Relaxed structures from a DFT study of the gas-phase protolysis Cu(Me-amd) + HI → CuI + HMe-amd; HMe-amd: N,N'-dimethylacetamidine, Me-amd: N,N'-dimethylacetamidinate

They can include metastable forms and fragments. Learned potentials proposed many of the starting structures.

The products' complex (4 C, 1 Cu, 10 H, 1 I and 2 N atoms, singlet), relaxed in ωB97X-D3(BJ):
18
pbc="F F F"
Cu -0.097 2.07 0.969
C 1.205 -0.27 1.918
H 1.831 0.588 1.625
H 1.795 -0.926 2.572
H 0.344 0.112 2.49
N 0.78 -1.041 0.764
C 0.033 -0.576 -0.262
C -0.275 -1.583 -1.343
H -1.362 -1.706 -1.451
H 0.167 -2.564 -1.123
H 0.115 -1.234 -2.31
N -0.387 0.648 -0.306
C -1.192 1.058 -1.461
H -2.126 0.476 -1.537
H -0.637 0.952 -2.407
H -1.465 2.114 -1.35
I 0.211 3.886 2.496
H 1.062 -2.003 0.716

The reactants' complex (4 C, 1 Cu, 10 H, 1 I and 2 N atoms, singlet), relaxed in ωB97X-D3(BJ):
18
pbc="F F F"
Cu 1.667 -0.34 1.209
C -1.283 -1.699 1.155
H -0.967 -2.349 1.984
H -1.604 -2.362 0.329
H -2.171 -1.139 1.504
N -0.183 -0.839 0.789
C -0.237 0.06 -0.193
C -1.444 0.305 -1.061
H -1.751 1.36 -0.985
H -2.293 -0.33 -0.784
H -1.189 0.117 -2.115
N 0.897 0.729 -0.333
C 1.066 1.757 -1.33
H 2.089 2.155 -1.267
H 0.923 1.384 -2.362
H 0.374 2.61 -1.189
I 3.874 -0.275 2.286
H 2.232 -1.145 2.363
